Relaxed structures from a DFT study of interstitial H in amorphous In-Zn oxide (In:Zn = 1:5)

They can include metastable forms and reference structures, such as a clean host or a free molecule. Learned potentials proposed many of the starting structures, and made any amorphous part.

A periodic cell (HIn12O78Zn60, charge +1), relaxed in r2SCAN:
151
Lattice="12.2896 0 0 0 12.2896 0 0 0 12.2896" pbc="T T T"
Zn 9.594 5.241 0.018
Zn 5.72 0.183 0.137
O 3.821 0.527 0.157
O 0.796 8.067 0.359
Zn 11.272 8.849 0.544
O 0.326 1.506 0.563
Zn 7.214 3.399 0.637
O 10.439 6.946 0.687
O 9.238 9.57 0.684
O 7.054 1.422 0.783
O 9.875 0.591 0.925
O 6.594 7.298 0.942
Zn 2.399 5.031 0.961
O 6.551 10.842 0.997
O 5.679 4.508 1.137
Zn 4.624 7.734 1.222
O 2.928 3.167 1.284
Zn 2.806 11.644 1.276
Zn 7.655 8.849 1.417
O 0.634 5.556 1.626
O 8.453 4.697 1.673
O 11.698 10.54 1.654
Zn 9.822 11.068 1.75
Zn 11.148 1.593 1.955
O 3.309 6.538 2.006
Zn 1.454 7.343 2.011
Zn 1.481 2.141 2.104
Zn 8.097 0.742 2.235
Zn 6.838 5.82 2.196
Zn 4.623 3.395 2.324
Zn 10.354 7.018 2.53
O 4.796 9.082 2.672
Zn 6.177 10.526 2.849
O 11.006 3.185 3.016
O 2.836 11.258 3.092
O 0.302 0.831 3.152
O 7.472 9.022 3.337
Zn 0.117 4.8 3.358
O 1.321 8.676 3.4
Zn 12.075 9.888 3.438
O 9.063 11.718 3.419
O 4.681 1.848 3.504
Zn 3.123 9.341 3.492
O 8.137 2.123 3.609
In 9.197 4.007 3.581
O 10.56 8.61 3.704
O 1.418 3.183 3.783
O 10.547 5.748 3.927
Zn 3.381 6.012 3.906
Zn 4.183 0.019 4.057
O 4.403 4.422 4.143
Zn 5.665 8.061 4.065
Zn 9.062 9.849 4.085
O 6.735 6.366 4.23
O 6.005 11.766 4.301
Zn 1.373 12.039 4.273
Zn 6.45 1.538 4.541
Zn 12.095 2.344 4.51
O 1.494 5.776 4.563
Zn 9.271 0.828 4.823
In 3.176 2.754 4.851
O 3.636 7.767 4.914
Zn 1.656 7.683 5.055
Zn 10.911 7.367 5.202
O 0.108 10.793 5.203
O 2.808 0.645 5.328
In 6.088 4.708 5.445
O 8.277 4.115 5.624
O 10.861 1.509 5.725
O 5.959 9.029 5.841
In 7.689 7.839 5.963
O 8.625 9.791 5.958
O 7.798 0.693 6.069
O 5.808 2.669 6.09
O 11.54 4.16 6.12
In 6.737 11.087 6.224
O 0.195 7.558 6.305
Zn 9.819 5.052 6.416
Zn 11.69 12.194 6.376
In 0.942 5.263 6.529
O 9.491 6.973 6.465
O 2.287 3.471 6.608
Zn 4.211 8.673 6.642
Zn 0.563 9.484 6.622
O 2.578 9.803 6.718
O 5.088 5.615 7.019
Zn 2.784 11.794 6.972
In 7.781 2.511 7.209
O 4.893 11.894 7.182
Zn 11.095 2.748 7.392
O 0.999 0.507 7.54
Zn 5.094 1.489 7.548
Zn 3.614 4.629 7.644
Zn 9.394 10.193 7.693
O 10.602 11.649 7.895
O 7.313 7.311 8.04
O 2.059 5.639 8.219
O 7.456 10.61 8.215
In 1.855 2.245 8.356
O 10.106 5.103 8.439
O 9.53 2.334 8.451
O 3.944 2.786 8.53
O 0.385 9.792 8.532
O 7.26 4.117 8.619
Zn 6.205 5.739 8.597
O 4.735 9 8.61
O 6.659 1.451 8.747
Zn 2.351 9.54 8.71
In 9.223 6.919 8.82
O 0.065 3.214 8.927
Zn 6.678 8.947 8.872
Zn 4.716 10.996 8.946
Zn 0.131 11.65 8.949
O 9.836 8.854 9.14
O 2.823 11.444 9.113
Zn 9.971 0.628 9.225
H 4.253 2.897 9.498
Zn 11.695 4.982 9.547
Zn 7.12 12.056 9.473
Zn 8.968 4.026 9.682
Zn 11.819 8.614 9.781
Zn 1.862 6.324 10.007
O 2.391 8.199 10.038
Zn 6.574 2.872 10.055
O 12.16 6.731 10.221
Zn 4.299 7.834 10.205
O 11.668 0.531 10.37
O 5.525 6.338 10.364
O 2.054 1.874 10.489
O 8.774 12.02 10.525
O 5.616 11.506 10.603
O 8.655 5.976 10.708
O 7.268 8.914 10.778
Zn 2.761 12.276 10.808
O 4.911 3.165 10.888
In 9.142 9.951 10.9
In 0.049 2.482 11.017
O 8.236 3.022 11.231
O 11.275 9.99 11.167
O 11.257 4.289 11.424
O 2.79 5.355 11.401
Zn 7.139 6.977 11.358
Zn 4.7 4.984 11.55
Zn 5.793 9.895 11.74
Zn 8.67 1.206 11.809
Zn 2.175 9.085 11.783
Zn 3.425 2.416 11.854
O 4.198 8.821 11.964
O 1.783 11.02 12.044
Zn 12.162 6.209 12.188
In 12.074 11.738 12.201

A periodic cell (HIn12O78Zn60, charge +1), relaxed in HSE06:
151
Lattice="12.2896 0 0 0 12.2896 0 0 0 12.2896" pbc="T T T"
Zn 9.601 5.243 0.024
Zn 5.722 0.171 0.147
O 3.824 0.525 0.16
O 0.795 8.078 0.365
O 0.319 1.492 0.546
Zn 11.269 8.86 0.543
Zn 7.212 3.394 0.641
O 10.443 6.948 0.695
O 9.234 9.584 0.678
O 7.049 1.416 0.787
O 9.843 0.616 0.947
Zn 2.405 5.04 0.95
O 6.602 7.302 0.948
O 6.524 10.819 1.008
O 5.68 4.499 1.139
Zn 4.633 7.743 1.231
O 2.928 3.173 1.275
Zn 2.821 11.623 1.268
Zn 7.64 8.878 1.413
O 0.64 5.558 1.62
O 11.702 10.557 1.646
O 8.458 4.689 1.688
Zn 9.831 11.081 1.742
Zn 11.161 1.594 1.94
O 3.316 6.536 2.01
Zn 1.468 7.34 2.004
Zn 1.479 2.156 2.09
Zn 8.129 0.775 2.238
Zn 6.84 5.812 2.188
Zn 4.61 3.405 2.334
Zn 10.34 7.019 2.538
O 4.8 9.068 2.692
Zn 6.173 10.516 2.872
O 10.998 3.18 3.014
O 0.323 0.836 3.134
O 2.858 11.253 3.09
Zn 0.114 4.801 3.349
O 7.476 9.022 3.339
O 1.331 8.673 3.393
Zn 12.079 9.873 3.432
O 9.078 11.715 3.421
O 4.672 1.862 3.525
Zn 3.133 9.338 3.518
O 8.14 2.131 3.622
In 9.203 4.006 3.588
O 10.556 8.615 3.698
O 1.414 3.184 3.778
O 10.544 5.741 3.922
Zn 3.384 6.011 3.909
Zn 4.183 0.035 4.065
Zn 5.684 8.054 4.076
Zn 9.055 9.854 4.093
O 4.396 4.416 4.165
O 6.728 6.351 4.234
O 6.002 11.769 4.314
Zn 1.388 12.036 4.256
Zn 12.091 2.324 4.483
Zn 6.453 1.541 4.552
O 1.495 5.765 4.569
Zn 9.265 0.827 4.831
In 3.156 2.756 4.844
O 3.634 7.764 4.925
Zn 1.653 7.668 5.04
Zn 10.901 7.364 5.198
O 0.124 10.799 5.194
O 2.802 0.654 5.33
In 6.088 4.706 5.447
O 8.278 4.116 5.619
O 10.874 1.502 5.719
O 5.971 9.028 5.849
In 7.692 7.858 5.99
O 8.617 9.796 5.966
O 7.798 0.692 6.081
O 5.836 2.679 6.098
O 11.528 4.183 6.141
In 6.736 11.095 6.229
O 0.194 7.568 6.284
Zn 9.802 5.064 6.431
Zn 11.705 12.192 6.376
In 0.939 5.25 6.517
O 9.479 6.984 6.46
O 2.279 3.457 6.603
Zn 4.216 8.675 6.645
Zn 0.572 9.483 6.618
O 2.583 9.803 6.721
O 5.096 5.59 7.024
Zn 2.788 11.791 6.972
In 7.783 2.512 7.211
O 4.896 11.899 7.182
Zn 11.097 2.749 7.384
O 1.009 0.511 7.549
Zn 5.107 1.496 7.545
Zn 3.605 4.617 7.629
Zn 9.387 10.2 7.701
O 10.608 11.647 7.89
O 7.323 7.314 8.049
O 2.046 5.627 8.195
O 7.448 10.615 8.209
In 1.845 2.248 8.358
O 9.529 2.333 8.438
O 3.925 2.771 8.525
O 10.094 5.122 8.452
O 0.381 9.787 8.528
O 7.263 4.113 8.614
Zn 6.214 5.739 8.593
O 4.745 9.001 8.615
O 6.666 1.453 8.743
Zn 2.344 9.548 8.71
In 9.214 6.921 8.844
O 0.065 3.204 8.931
Zn 6.685 8.952 8.878
Zn 4.712 10.994 8.94
Zn 0.13 11.648 8.941
O 2.827 11.441 9.12
Zn 9.977 0.626 9.217
O 9.824 8.849 9.153
H 4.238 2.889 9.485
Zn 7.12 12.057 9.473
Zn 11.674 4.971 9.563
Zn 8.958 4.023 9.68
Zn 11.811 8.612 9.776
Zn 6.568 2.874 10.047
Zn 1.858 6.325 9.981
O 2.396 8.196 10.026
O 12.163 6.723 10.224
Zn 4.301 7.838 10.206
O 11.669 0.52 10.377
O 5.53 6.34 10.359
O 2.044 1.873 10.487
O 8.778 12.018 10.519
O 5.618 11.508 10.598
O 8.654 5.981 10.718
O 7.278 8.924 10.781
Zn 2.762 12.281 10.81
O 4.897 3.166 10.867
In 9.145 9.958 10.906
In 0.044 2.467 11.008
O 8.22 3.019 11.228
O 11.271 9.993 11.167
O 11.25 4.258 11.42
O 2.79 5.374 11.393
Zn 7.133 6.985 11.362
Zn 4.693 4.98 11.525
Zn 5.788 9.897 11.728
Zn 8.654 1.202 11.808
Zn 2.179 9.071 11.773
Zn 3.427 2.41 11.85
O 4.199 8.816 11.965
O 1.79 11.012 12.04
Zn 12.166 6.232 12.193
In 12.097 11.724 12.191

A periodic cell (HIn12O78Zn60, net moment 1 μB), relaxed in r2SCAN:
151
Lattice="12.2896 0 0 0 12.2896 0 0 0 12.2896" pbc="T T T"
Zn 9.569 5.099 0.026
Zn 5.787 0.12 0.119
O 3.89 0.502 0.185
Zn 6.851 3.315 0.28
O 0.823 8.024 0.346
O 0.41 1.496 0.611
O 10.506 6.931 0.627
Zn 11.265 8.79 0.568
O 7.122 1.359 0.68
O 9.241 9.571 0.697
O 9.962 0.57 0.927
Zn 2.46 5.011 0.995
O 6.601 7.285 0.988
O 6.56 10.777 0.993
Zn 4.66 7.713 1.248
Zn 2.839 11.649 1.306
O 3.013 3.174 1.354
Zn 7.658 8.854 1.427
O 6.056 4.351 1.642
O 0.694 5.517 1.653
O 11.722 10.501 1.675
Zn 9.848 11.047 1.77
Zn 11.202 1.579 1.985
O 8.826 5.228 1.997
O 3.338 6.52 2.014
Zn 1.446 7.314 2.022
Zn 8.165 0.799 2.186
Zn 1.529 2.157 2.156
Zn 7.004 5.868 2.319
Zn 4.686 3.39 2.459
Zn 10.196 6.75 2.483
O 4.805 9.08 2.683
Zn 6.182 10.535 2.849
O 11.023 3.15 3.051
O 2.846 11.248 3.121
O 0.338 0.834 3.194
O 7.462 9.034 3.347
Zn 0.163 4.814 3.394
O 1.33 8.651 3.409
O 9.065 11.707 3.413
Zn 3.125 9.325 3.485
Zn 12.035 9.794 3.456
O 4.644 1.811 3.59
O 8.189 2.109 3.612
O 10.512 8.528 3.649
In 9.246 4.003 3.663
O 1.422 3.188 3.834
Zn 3.418 6.023 3.931
O 10.714 5.705 4.04
Zn 5.689 8.095 4.101
Zn 9.081 9.812 4.077
Zn 4.182 12.275 4.139
O 4.389 4.42 4.241
O 6.021 11.761 4.302
Zn 1.363 11.988 4.29
O 6.797 6.435 4.395
Zn 6.491 1.514 4.502
Zn 12.1 2.337 4.554
O 1.548 5.786 4.594
Zn 9.303 0.8 4.822
In 3.164 2.751 4.912
O 3.66 7.795 4.918
Zn 1.686 7.691 5.087
Zn 10.933 7.346 5.173
O 0.084 10.765 5.219
O 2.781 0.629 5.374
In 6.115 4.698 5.47
O 8.309 4.097 5.68
O 10.868 1.497 5.767
O 5.999 9.022 5.881
O 5.895 2.641 6.049
In 7.732 7.795 5.982
O 8.664 9.764 5.966
O 7.839 0.648 6.075
O 11.553 4.129 6.227
In 6.791 11.048 6.213
O 0.205 7.562 6.31
Zn 11.707 12.186 6.409
Zn 9.845 5.046 6.483
In 0.942 5.271 6.534
O 9.558 6.972 6.525
Zn 4.231 8.696 6.649
O 2.287 3.51 6.656
Zn 0.539 9.47 6.651
O 2.561 9.778 6.74
O 5.063 5.603 6.997
Zn 2.749 11.763 6.994
O 4.889 11.77 7.093
In 7.787 2.462 7.234
Zn 5.059 1.364 7.332
Zn 11.101 2.722 7.487
O 1.01 0.506 7.587
Zn 3.62 4.556 7.732
Zn 9.409 10.198 7.706
O 10.618 11.654 7.938
O 7.349 7.306 8.061
O 2.097 5.744 8.169
O 7.485 10.628 8.241
In 1.952 2.213 8.41
O 4.035 2.608 8.427
O 9.493 2.317 8.51
O 9.976 5.013 8.515
Zn 6.18 5.802 8.562
O 4.769 9.012 8.608
O 0.385 9.804 8.559
O 6.582 1.388 8.675
O 7.064 4.056 8.665
Zn 2.345 9.553 8.728
In 9.264 6.915 8.877
Zn 6.722 8.953 8.879
Zn 4.758 11.007 8.912
O 0.129 3.185 8.972
Zn 0.142 11.659 8.994
O 2.861 11.445 9.129
O 9.817 8.878 9.171
Zn 10.01 0.633 9.278
H 4.103 4.834 9.302
Zn 7.155 12.089 9.509
Zn 5.716 2.873 9.552
Zn 11.584 4.912 9.588
Zn 8.693 4.007 9.766
Zn 11.783 8.64 9.801
Zn 1.726 6.39 9.935
O 12.062 6.737 10.134
O 2.388 8.212 10.054
Zn 4.301 7.923 10.202
O 11.724 0.553 10.418
O 5.54 6.442 10.365
O 2.178 1.898 10.563
O 5.628 11.479 10.589
O 8.788 12.087 10.583
O 8.627 5.987 10.727
O 7.283 8.916 10.793
Zn 2.819 12.269 10.833
In 9.142 9.99 10.933
Zn 4.389 5.025 11.004
In 0.169 2.498 11.072
O 11.281 10.004 11.199
O 5.198 3.288 11.343
O 2.569 5.332 11.366
Zn 7.154 6.976 11.424
O 11.432 4.31 11.489
O 8.586 3.286 11.59
Zn 5.793 9.864 11.732
Zn 8.805 1.356 11.825
Zn 2.176 9.086 11.819
Zn 3.54 2.397 11.94
O 4.191 8.816 11.996
O 1.814 11.028 12.069
Zn 12.179 6.151 12.191
In 12.093 11.732 12.246

A periodic cell (HIn12O78Zn60, net moment 1 μB), relaxed in HSE06:
151
Lattice="12.2896 0 0 0 12.2896 0 0 0 12.2896" pbc="T T T"
Zn 9.558 5.112 0.033
Zn 5.797 0.103 0.126
O 3.899 0.496 0.191
Zn 6.837 3.302 0.275
O 0.822 8.024 0.344
O 0.411 1.486 0.589
O 10.509 6.923 0.638
Zn 11.263 8.789 0.56
O 7.12 1.353 0.68
O 9.234 9.578 0.686
O 9.938 0.591 0.944
Zn 2.463 5.013 0.998
O 6.601 7.276 0.979
O 6.532 10.753 0.996
O 3.025 3.18 1.345
Zn 4.664 7.717 1.25
Zn 2.854 11.627 1.301
Zn 7.642 8.865 1.413
O 6.061 4.335 1.651
O 0.7 5.515 1.656
O 11.725 10.512 1.663
Zn 9.855 11.055 1.755
Zn 11.222 1.581 1.966
O 8.831 5.224 2.026
O 3.348 6.512 2.019
Zn 1.459 7.311 2.009
Zn 1.536 2.169 2.138
Zn 8.2 0.835 2.187
Zn 7.009 5.858 2.302
Zn 4.684 3.399 2.481
Zn 10.193 6.75 2.496
O 4.811 9.061 2.697
Zn 6.184 10.52 2.863
O 11.021 3.139 3.05
O 2.877 11.242 3.12
O 0.371 0.832 3.165
O 7.469 9.027 3.338
Zn 0.17 4.814 3.397
O 1.343 8.646 3.399
Zn 12.043 9.778 3.446
O 9.084 11.7 3.409
Zn 3.139 9.321 3.511
O 4.644 1.828 3.62
O 8.2 2.119 3.624
O 10.515 8.528 3.649
In 9.266 4.004 3.68
O 1.427 3.187 3.825
Zn 3.428 6.022 3.936
O 10.727 5.696 4.044
Zn 4.189 0.002 4.149
Zn 5.708 8.095 4.114
Zn 9.077 9.811 4.079
O 4.395 4.419 4.274
O 6.027 11.762 4.305
Zn 1.385 11.983 4.27
O 6.803 6.434 4.43
Zn 6.505 1.515 4.516
Zn 12.11 2.307 4.518
O 1.563 5.771 4.607
Zn 9.306 0.796 4.822
In 3.148 2.755 4.912
O 3.663 7.794 4.929
Zn 1.686 7.673 5.071
Zn 10.933 7.34 5.177
O 0.104 10.774 5.206
O 2.78 0.639 5.372
In 6.127 4.699 5.484
O 8.324 4.099 5.68
O 10.892 1.49 5.754
O 6.012 9.028 5.889
In 7.739 7.801 5.997
O 8.657 9.762 5.967
O 7.847 0.645 6.079
O 5.936 2.653 6.06
In 6.793 11.054 6.212
O 11.553 4.16 6.263
O 0.215 7.573 6.295
Zn 11.728 12.186 6.408
Zn 9.839 5.059 6.508
In 0.962 5.247 6.53
O 9.556 6.983 6.529
Zn 4.238 8.708 6.649
Zn 0.555 9.472 6.641
O 2.272 3.485 6.655
O 2.572 9.792 6.739
O 5.096 5.58 7.028
Zn 2.758 11.774 6.992
O 4.9 11.787 7.09
In 7.808 2.457 7.235
Zn 5.087 1.38 7.337
Zn 11.129 2.717 7.479
O 1.026 0.527 7.597
Zn 3.654 4.551 7.699
Zn 9.405 10.205 7.704
O 10.627 11.654 7.926
O 2.119 5.773 8.142
O 7.373 7.317 8.067
O 7.482 10.635 8.229
In 1.972 2.227 8.416
O 4.049 2.631 8.422
O 9.513 2.314 8.491
O 9.966 5.033 8.537
O 0.382 9.815 8.548
Zn 6.234 5.798 8.559
O 4.778 9.019 8.609
O 6.609 1.388 8.673
O 7.082 4.044 8.665
Zn 2.34 9.581 8.722
In 9.268 6.925 8.901
Zn 6.728 8.961 8.874
Zn 4.757 11.01 8.901
O 0.15 3.184 8.979
Zn 0.148 11.672 8.98
O 2.87 11.458 9.132
O 9.805 8.883 9.18
Zn 10.018 0.626 9.268
Zn 5.73 2.866 9.539
H 3.306 4.725 9.483
Zn 7.16 12.083 9.508
Zn 11.574 4.902 9.601
Zn 8.696 4.013 9.775
Zn 11.775 8.656 9.79
Zn 1.694 6.436 9.903
O 2.383 8.236 10.038
O 12.043 6.743 10.125
Zn 4.29 7.915 10.18
O 5.497 6.401 10.318
O 11.729 0.546 10.425
O 2.182 1.899 10.561
O 5.631 11.482 10.582
O 8.797 12.082 10.576
O 8.61 5.998 10.732
O 7.283 8.918 10.789
Zn 2.823 12.273 10.838
In 9.139 9.992 10.936
Zn 4.366 5.006 10.981
In 0.175 2.487 11.06
O 11.273 10.009 11.2
O 5.191 3.292 11.319
O 2.55 5.374 11.361
Zn 7.107 6.974 11.397
O 11.446 4.291 11.49
O 8.583 3.291 11.593
Zn 5.783 9.862 11.714
Zn 8.794 1.355 11.826
Zn 2.181 9.074 11.812
Zn 3.552 2.384 11.943
O 4.194 8.796 11.983
O 1.822 11.022 12.069
Zn 12.176 6.145 12.198
In 12.113 11.718 12.235

A periodic cell (HIn12O78Zn60, charge -1), relaxed in r2SCAN:
151
Lattice="12.2896 0 0 0 12.2896 0 0 0 12.2896" pbc="T T T"
Zn 9.551 5.092 0.025
Zn 5.794 0.109 0.09
O 3.903 0.505 0.178
Zn 6.796 3.299 0.24
O 0.822 8.036 0.361
O 0.402 1.512 0.644
O 10.505 6.949 0.619
Zn 11.268 8.806 0.576
O 7.115 1.345 0.679
O 9.24 9.579 0.701
O 9.948 0.595 0.95
Zn 2.466 5.036 0.935
O 6.592 7.262 0.982
O 6.552 10.76 0.967
Zn 4.654 7.704 1.241
Zn 2.85 11.671 1.308
O 3.004 3.197 1.384
Zn 7.645 8.844 1.393
O 6.106 4.282 1.706
O 0.697 5.516 1.659
O 11.722 10.527 1.679
Zn 9.844 11.06 1.766
Zn 11.21 1.582 2.008
O 8.847 5.228 1.987
O 3.337 6.512 2.009
Zn 1.447 7.313 2.033
Zn 8.165 0.815 2.188
Zn 1.542 2.182 2.209
Zn 7.012 5.848 2.306
Zn 4.664 3.404 2.491
Zn 10.203 6.751 2.472
O 4.805 9.073 2.677
Zn 6.173 10.54 2.823
O 11.047 3.159 3.073
O 2.859 11.269 3.129
O 0.358 0.855 3.219
O 7.458 9.045 3.314
Zn 0.179 4.818 3.404
O 1.334 8.67 3.402
O 9.066 11.706 3.417
Zn 3.134 9.341 3.492
Zn 12.04 9.809 3.458
O 4.641 1.827 3.637
O 8.204 2.117 3.617
O 10.513 8.538 3.619
In 9.256 4.01 3.66
O 1.454 3.19 3.925
Zn 3.412 6.039 3.93
O 10.714 5.707 4.037
Zn 5.719 8.089 4.08
Zn 9.071 9.801 4.062
Zn 4.19 12.284 4.175
O 4.389 4.444 4.271
O 6.032 11.757 4.281
Zn 1.386 12.009 4.317
O 6.832 6.428 4.368
Zn 6.499 1.524 4.504
Zn 12.111 2.348 4.586
O 1.542 5.811 4.595
Zn 9.309 0.799 4.82
O 3.654 7.814 4.908
In 3.206 2.775 5.018
Zn 1.685 7.722 5.101
Zn 10.904 7.362 5.153
O 0.078 10.797 5.212
O 2.797 0.638 5.421
In 6.13 4.713 5.472
O 8.32 4.095 5.685
O 10.859 1.508 5.776
O 6.016 8.987 5.867
In 7.728 7.759 6.016
O 8.682 9.735 5.959
O 7.824 0.648 6.05
O 5.882 2.655 6.066
O 11.576 4.128 6.246
In 6.821 11.007 6.187
O 0.165 7.616 6.266
Zn 11.713 12.207 6.428
Zn 9.856 5.037 6.502
In 0.937 5.304 6.539
O 9.565 6.955 6.529
Zn 4.239 8.698 6.646
Zn 0.521 9.497 6.644
O 2.55 9.786 6.729
O 2.431 3.629 6.785
O 5.17 5.801 6.939
O 4.923 11.628 7.044
Zn 2.74 11.79 7.056
In 7.812 2.466 7.234
Zn 5.159 1.224 7.253
Zn 11.148 2.716 7.517
O 0.987 0.569 7.604
Zn 3.625 4.985 7.711
Zn 9.424 10.186 7.706
O 10.614 11.656 7.943
O 2.066 6.081 8.05
O 7.392 7.319 8.101
O 7.51 10.601 8.235
In 2.012 2.267 8.448
O 9.525 2.319 8.509
O 9.952 5.005 8.53
O 6.665 1.367 8.645
O 4.002 1.9 8.574
Zn 6.232 5.795 8.57
O 4.755 8.992 8.613
O 0.37 9.825 8.552
O 7.023 4.021 8.651
Zn 2.329 9.503 8.7
In 9.292 6.918 8.922
Zn 6.702 8.952 8.891
Zn 4.726 11.005 8.903
O 0.169 3.235 8.987
Zn 0.167 11.686 9
H 4.165 4.337 9.128
O 2.817 11.386 9.142
O 9.83 8.885 9.185
Zn 10.008 0.63 9.288
Zn 5.565 2.785 9.448
Zn 7.163 12.064 9.492
Zn 11.554 4.911 9.612
Zn 8.635 3.998 9.77
Zn 11.793 8.667 9.81
Zn 1.677 6.412 9.91
O 12.007 6.752 10.135
O 2.351 8.23 10.085
Zn 4.261 7.892 10.203
O 5.483 6.408 10.326
O 11.723 0.575 10.429
O 2.151 1.938 10.637
O 5.629 11.462 10.565
O 8.789 12.081 10.593
Zn 4.274 4.916 10.74
O 8.595 5.973 10.737
Zn 2.835 0.03 10.796
O 7.282 8.899 10.802
In 9.138 9.987 10.937
In 0.169 2.522 11.102
O 11.284 10.023 11.21
O 5.194 3.251 11.31
O 2.501 5.31 11.308
Zn 7.078 6.939 11.397
O 11.407 4.319 11.51
O 8.57 3.282 11.591
Zn 5.776 9.848 11.71
Zn 8.793 1.359 11.826
Zn 2.169 9.117 11.832
Zn 3.553 2.411 11.975
O 4.181 8.808 11.995
O 1.825 11.059 12.07
Zn 12.177 6.161 12.2
In 12.108 11.752 12.25

A periodic cell (HIn12O78Zn60, charge -1), relaxed in HSE06:
151
Lattice="12.2896 0 0 0 12.2896 0 0 0 12.2896" pbc="T T T"
Zn 9.548 5.088 0.032
Zn 5.793 0.103 0.098
O 3.902 0.503 0.185
Zn 6.78 3.287 0.238
O 0.817 8.04 0.359
O 0.398 1.495 0.623
O 10.505 6.94 0.63
Zn 11.262 8.805 0.571
O 7.109 1.342 0.682
O 9.234 9.592 0.69
Zn 2.471 5.041 0.927
O 9.918 0.617 0.968
O 6.598 7.266 0.985
O 6.526 10.749 0.976
Zn 4.66 7.714 1.245
Zn 2.86 11.649 1.303
O 3.007 3.202 1.382
Zn 7.633 8.867 1.391
O 6.102 4.276 1.708
O 0.704 5.514 1.655
O 11.722 10.539 1.668
Zn 9.849 11.072 1.755
Zn 11.225 1.58 1.99
O 8.847 5.22 2.013
O 3.345 6.51 2.01
Zn 1.459 7.31 2.016
Zn 8.19 0.848 2.191
Zn 1.543 2.195 2.197
Zn 7.014 5.84 2.296
Zn 4.66 3.413 2.506
Zn 10.196 6.747 2.483
O 4.807 9.062 2.691
Zn 6.17 10.53 2.84
O 11.041 3.151 3.068
O 2.883 11.265 3.13
O 0.384 0.856 3.197
O 7.461 9.045 3.313
Zn 0.182 4.818 3.4
O 1.342 8.666 3.389
Zn 12.043 9.796 3.447
O 9.081 11.701 3.418
Zn 3.142 9.337 3.516
O 8.208 2.126 3.63
O 10.51 8.54 3.619
O 4.639 1.843 3.662
In 9.271 4.01 3.676
O 1.451 3.189 3.922
Zn 3.417 6.04 3.934
O 10.722 5.7 4.038
Zn 5.731 8.091 4.091
Zn 9.065 9.804 4.069
Zn 4.192 0.011 4.183
O 4.39 4.444 4.29
O 6.032 11.761 4.29
Zn 1.402 12.007 4.303
O 6.83 6.427 4.39
Zn 6.506 1.526 4.52
Zn 12.11 2.322 4.555
O 1.548 5.797 4.603
Zn 9.3 0.797 4.827
O 3.647 7.816 4.917
In 3.19 2.78 5.012
Zn 1.676 7.703 5.078
Zn 10.895 7.357 5.156
O 0.095 10.802 5.202
O 2.794 0.651 5.423
In 6.134 4.711 5.477
O 8.324 4.097 5.681
O 10.873 1.497 5.765
O 6.022 8.993 5.874
In 7.721 7.762 6.028
O 8.668 9.73 5.963
O 7.822 0.647 6.063
O 5.908 2.665 6.076
O 0.166 7.627 6.247
In 6.819 11.011 6.191
O 11.566 4.15 6.271
Zn 11.723 12.2 6.426
Zn 9.841 5.045 6.523
In 0.938 5.287 6.529
O 9.55 6.962 6.526
Zn 4.24 8.717 6.645
Zn 0.536 9.497 6.638
O 2.555 9.798 6.735
O 2.425 3.614 6.778
O 5.175 5.784 6.937
O 4.932 11.638 7.043
Zn 2.745 11.8 7.059
In 7.81 2.466 7.243
Zn 5.17 1.234 7.26
Zn 11.154 2.711 7.507
O 0.99 0.572 7.611
Zn 3.616 4.982 7.692
Zn 9.415 10.184 7.708
O 10.618 11.648 7.934
O 2.049 6.055 8.038
O 7.393 7.318 8.102
O 7.504 10.607 8.229
In 2.008 2.265 8.448
O 9.527 2.313 8.49
O 9.94 5.021 8.549
O 0.364 9.819 8.548
O 6.666 1.375 8.65
O 3.988 1.902 8.562
O 7.027 4.021 8.648
Zn 6.226 5.792 8.568
O 4.763 9 8.617
Zn 2.321 9.52 8.705
In 9.273 6.919 8.937
Zn 6.709 8.956 8.889
Zn 4.721 11.007 8.898
O 0.172 3.221 8.99
Zn 0.162 11.682 8.989
H 4.183 4.337 9.117
O 2.819 11.392 9.149
O 9.816 8.876 9.195
Zn 10.011 0.624 9.275
Zn 5.553 2.791 9.44
Zn 7.16 12.066 9.491
Zn 11.543 4.899 9.622
Zn 8.622 4.008 9.777
Zn 11.783 8.659 9.803
Zn 1.677 6.414 9.897
O 12.013 6.741 10.139
O 2.355 8.229 10.071
Zn 4.262 7.902 10.199
O 5.482 6.415 10.321
O 11.723 0.562 10.434
O 2.145 1.937 10.633
O 5.629 11.468 10.562
O 8.793 12.079 10.585
Zn 4.281 4.923 10.74
O 8.59 5.983 10.747
Zn 2.835 0.035 10.803
O 7.288 8.913 10.801
In 9.14 9.993 10.938
In 0.167 2.505 11.09
O 11.278 10.021 11.207
O 5.183 3.25 11.303
O 2.511 5.321 11.303
Zn 7.07 6.954 11.394
O 11.414 4.293 11.51
O 8.562 3.286 11.593
Zn 5.773 9.857 11.7
Zn 8.778 1.357 11.828
Zn 2.17 9.102 11.82
Zn 3.549 2.406 11.976
O 4.183 8.806 11.993
O 1.83 11.048 12.069
Zn 12.171 6.157 12.203
In 12.126 11.734 12.237
